Relaxed structures: P41212 SiO2(101) on P63/mmc MoS2(0001)

2 cells of SiO2(101) on 9 of MoS2(0001), with [11-1] along [11-20]; the film is strained by −2.5% and −3.9% in the plane and −0.5% along its normal. The learned potential PET-MAD placed the film on the substrate, for up to three pairs of terminations. DFT then relaxed up to 6 Å on each side of the interface, with the rest of the substrate held and the rest of the film rigid, and the same atoms of each slab alone.

The strained slab of P41212 SiO2(101) alone (80 O and 40 Si atoms), relaxed in r2SCAN+rVV10:
120
Lattice="9.5243 0 0 -4.7622 8.2483 0 0 0 33.6" pbc="T T F"
O 2.757 5.874 7.063
O 0.639 0.061 7.808
O -1.397 2.701 8.124
O 0.233 6.489 8.133
Si 1.704 5.683 8.159
O -2.71 5.343 8.331
O 4.652 0.797 8.472
Si -0.463 1.258 8.459
O 1.165 4.131 8.45
O 5.501 3.248 8.558
Si -3.428 6.927 8.595
O 7.86 0.26 8.835
Si 7.056 3.773 8.835
Si 4.353 2.267 8.868
Si -0.463 7.543 9.081
O -2.07 7.586 9.168
O 0.528 1.865 9.605
O 3.046 2.696 9.589
O 4.914 6.574 9.63
Si 1.446 3.187 9.685
O 2.296 6.114 9.684
Si 3.422 7.228 9.801
O 7.223 3.529 10.473
O 0.101 7.524 10.594
O 1.254 3.908 11.103
O 3.484 8.025 11.204
Si 6.653 3.433 12.019
O 3.103 0.425 12.065
O 5.465 4.517 12.065
Si -0.513 7.545 12.08
O 6.002 1.994 12.484
O -1.141 6.118 12.484
Si 9.036 0.033 12.559
O 0.645 1.174 12.621
Si 1.892 4.157 12.559
O 3.026 5.298 12.621
O 2.605 2.79 13.035
O 4.986 6.914 13.035
Si 2.184 1.238 13.097
Si 4.565 5.362 13.097
O -1.752 3.721 13.174
O 0.629 7.845 13.174
O 7.859 0.417 13.584
Si 6.312 0.853 13.582
O 0.716 4.541 13.584
Si -0.831 4.977 13.582
O 2.419 0.644 14.581
O 4.8 4.768 14.581
O 5.954 1.355 15.072
O -1.189 5.479 15.072
Si 1.801 0.707 16.068
O 0.647 1.825 16.061
Si 4.182 4.831 16.068
O 3.028 5.949 16.061
O 3.552 3.409 16.48
O -3.591 7.533 16.48
Si 6.585 1.448 16.555
O 7.719 2.589 16.617
Si -0.558 5.572 16.555
O 0.575 6.713 16.617
O 7.298 0.081 17.031
O 0.155 4.205 17.031
Si -0.266 2.653 17.093
Si 2.115 6.777 17.093
O 2.94 1.011 17.17
O 5.321 5.135 17.17
O 5.409 1.832 17.58
Si 3.861 2.268 17.578
O -1.735 5.956 17.58
Si -3.282 6.392 17.578
O -0.032 2.059 18.577
O 2.349 6.183 18.577
O 3.504 2.769 19.067
O -3.639 6.894 19.067
Si -0.649 2.122 20.064
O -1.804 3.24 20.057
Si 1.732 6.246 20.064
O 0.577 7.364 20.057
O 8.245 0.7 20.476
O 1.101 4.824 20.476
Si 4.135 2.863 20.551
O 5.268 4.003 20.613
Si -3.008 6.987 20.551
O -1.875 8.128 20.613
O 4.848 1.495 21.027
O -2.296 5.62 21.027
Si 6.808 4.067 21.089
Si -0.335 8.192 21.089
O 0.49 2.426 21.166
O 2.871 6.55 21.166
O 2.96 3.24 21.599
Si 1.409 3.686 21.579
O -4.184 7.364 21.599
Si 3.791 7.81 21.579
O 6.99 3.426 22.536
O -0.153 7.55 22.536
O 8.225 0.023 23.101
O 1.082 4.147 23.101
Si 6.486 3.117 24.027
Si -0.657 7.241 24.027
O 5.907 1.641 24.136
O -1.236 5.766 24.136
O 2.85 0.084 24.288
O 5.231 4.208 24.288
Si 8.673 0.013 24.648
Si 1.53 4.137 24.648
Si 1.941 1.227 24.772
Si 4.323 5.351 24.772
O 0.388 1.073 24.875
O 2.377 2.723 24.91
O 2.769 5.197 24.875
O 4.758 6.847 24.91
O -1.868 3.407 25.053
O 0.513 7.531 25.053
Si 5.9 0.734 25.558
Si -1.244 4.858 25.558
O 7.526 0.291 25.687
O 0.383 4.415 25.687
O 5.137 1.446 26.687
O -2.006 5.57 26.687
